Relaxed surfaces of Sc3TeS (P21/m)

Miller indices refer to the conventional cell with roughly a = 6.3 Å, b = 3.9 Å, c = 8.7 Å, beta = 94.8°. A slab's termination, or an adsorbate's site, needn't be the most stable one. Unless it was free, the lattice is the bulk crystal's, which may come from another functional.

A (10-1) slab (6 S, 18 Sc and 6 Te atoms), relaxed in r2SCAN:
30
Lattice="3.8458 0 0 0 10.4199 0 0 0 30.2619" pbc="T T F"
Te 0.961 3.346 7.597
Sc 2.884 1.266 8.096
S 0.961 10.187 8.897
Sc 0.961 7.517 8.984
Sc 2.884 4.781 9.299
Sc 0.961 2.202 10.499
Sc 2.884 9.85 10.562
S 2.884 7.285 10.763
Sc 0.961 5.867 11.707
Te 2.884 3.671 12.23
Te 0.961 10.396 12.762
Sc 2.884 8.211 13.253
S 0.961 6.776 14.155
Sc 0.961 4.177 14.414
Sc 2.884 1.424 14.528
Sc 0.961 9.271 15.734
Sc 2.884 6.518 15.848
S 2.884 3.92 16.107
Sc 0.961 2.484 17.009
Te 2.884 0.3 17.5
Te 0.961 7.025 18.032
Sc 2.884 4.828 18.555
S 0.961 3.41 19.499
Sc 0.961 0.845 19.7
Sc 2.884 8.493 19.763
Sc 0.961 5.914 20.963
Sc 2.884 3.179 21.278
S 2.884 0.508 21.365
Sc 0.961 9.429 22.166
Te 2.884 7.349 22.664

A (001) slab (4 S, 12 Sc and 4 Te atoms), relaxed in r2SCAN:
20
Lattice="3.8458 0 0 0 6.2821 0 0 0 30.9625" pbc="T T F"
Sc 0.961 1.577 7.755
Te 0.961 4.722 8.018
Sc 2.884 0.001 9.682
Sc 2.884 3.156 9.679
S 0.961 1.581 10.425
S 2.884 4.751 11.82
Sc 0.961 0.003 12.533
Sc 0.961 3.181 12.465
Te 2.884 1.617 14.089
Sc 2.884 4.764 14.726
Sc 0.961 0.845 16.237
Te 0.961 3.991 16.873
Sc 2.884 5.606 18.43
Sc 2.884 2.428 18.497
S 0.961 0.858 19.142
S 2.884 4.028 20.537
Sc 0.961 2.452 21.283
Sc 0.961 5.608 21.28
Te 2.884 0.887 22.945
Sc 2.884 4.032 23.207

A (101) slab (6 S, 18 Sc and 6 Te atoms), relaxed in r2SCAN:
30
Lattice="3.8458 0 0 0 11.2024 0 0 0 28.3827" pbc="T T F"
Te 2.884 2.157 7.377
Sc 0.961 4.276 7.677
Sc 2.884 8.564 8.27
Sc 0.961 0.116 8.387
S 2.884 5.86 8.415
S 0.961 8.801 10.036
Sc 0.961 6.202 10.085
Sc 2.884 3.516 10.231
Sc 2.884 10.328 10.848
Te 0.961 1.39 11.129
Te 2.884 5.948 12.344
Sc 0.961 8.185 12.574
Sc 0.961 3.82 13.14
Sc 2.884 1.143 13.341
S 2.884 9.721 13.381
S 0.961 1.482 15.001
Sc 0.961 10.06 15.042
Sc 2.884 7.382 15.243
Sc 2.884 3.018 15.808
Te 0.961 5.255 16.039
Te 2.884 9.812 17.254
Sc 0.961 0.875 17.535
Sc 0.961 7.686 18.151
S 2.884 2.401 18.347
Sc 2.884 5 18.298
S 0.961 5.343 19.968
Sc 2.884 11.086 19.995
Sc 0.961 2.639 20.113
Sc 2.884 6.926 20.706
Te 0.961 9.045 21.005

A (20-3) slab (10 S, 30 Sc and 10 Te atoms), relaxed in r2SCAN:
50
Lattice="3.8458 0 0 0 24.7933 0 0 0 26.6658" pbc="T T F"
Sc 2.884 4.672 7.715
Te 0.961 13.438 7.837
Sc 2.884 11.306 7.926
Sc 0.961 7.11 7.975
S 0.961 9.713 8.469
S 2.884 6.494 9.65
Sc 2.884 14.354 9.845
Te 0.961 23.438 9.815
Sc 0.961 17.033 9.932
Sc 2.884 21.307 9.868
Te 2.884 2.61 9.991
Sc 2.884 9.011 10.012
Sc 0.961 4.868 10.232
S 0.961 19.665 10.339
Sc 0.961 11.691 10.48
S 2.884 16.482 11.645
Sc 2.884 24.537 11.752
Sc 2.884 19.023 11.91
Sc 0.961 2.568 12.267
Sc 2.884 6.765 12.28
Te 0.961 9.014 12.283
Sc 0.961 14.958 12.394
Sc 0.961 21.742 12.395
Te 2.884 12.723 12.505
S 0.961 5.146 12.827
S 2.884 1.911 13.839
Te 0.961 19.128 14.16
Sc 2.884 10.108 14.271
Sc 2.884 16.893 14.271
Sc 0.961 0.291 14.386
Sc 2.884 4.488 14.399
Te 2.884 22.836 14.383
Sc 0.961 12.827 14.755
Sc 0.961 7.313 14.913
S 0.961 15.369 15.02
Sc 2.884 20.159 16.186
S 2.884 12.185 16.327
Sc 2.884 2.189 16.434
Te 0.961 4.447 16.675
Sc 2.884 14.818 16.733
Sc 0.961 22.84 16.654
Sc 0.961 10.543 16.797
Sc 0.961 17.496 16.821
Te 2.884 8.412 16.851
S 0.961 0.563 17.016
S 2.884 22.137 18.197
Sc 0.961 20.544 18.74
Sc 2.884 24.74 18.691
Te 2.884 18.412 18.829
Sc 0.961 2.385 18.95

A (10-2) slab (6 S, 18 Sc and 6 Te atoms), relaxed in r2SCAN:
30
Lattice="3.8458 0 0 0 14.7822 0 0 0 26.3142" pbc="T T F"
Sc 2.884 4 7.731
Sc 0.961 6.385 8.292
Sc 2.884 10.551 8.818
Te 0.961 12.662 9.029
S 0.961 8.9 9.123
Te 2.884 1.679 9.732
S 2.884 5.566 9.876
Sc 0.961 3.884 10.255
Sc 2.884 8.011 10.565
Sc 2.884 13.424 11.118
Sc 0.961 10.624 11.373
Sc 0.961 1.349 11.985
Sc 2.884 5.487 12.519
Te 0.961 7.715 12.809
S 0.961 3.826 12.871
S 2.884 0.471 13.443
Te 2.884 11.364 13.505
Sc 0.961 13.592 13.795
Sc 2.884 2.948 14.329
Sc 2.884 8.455 14.941
Sc 0.961 5.655 15.196
Sc 0.961 11.068 15.749
Sc 2.884 0.413 16.059
S 0.961 13.514 16.438
Te 0.961 2.618 16.582
S 2.884 10.179 17.191
Te 2.884 6.417 17.285
Sc 0.961 8.528 17.496
Sc 2.884 12.694 18.022
Sc 0.961 0.297 18.583
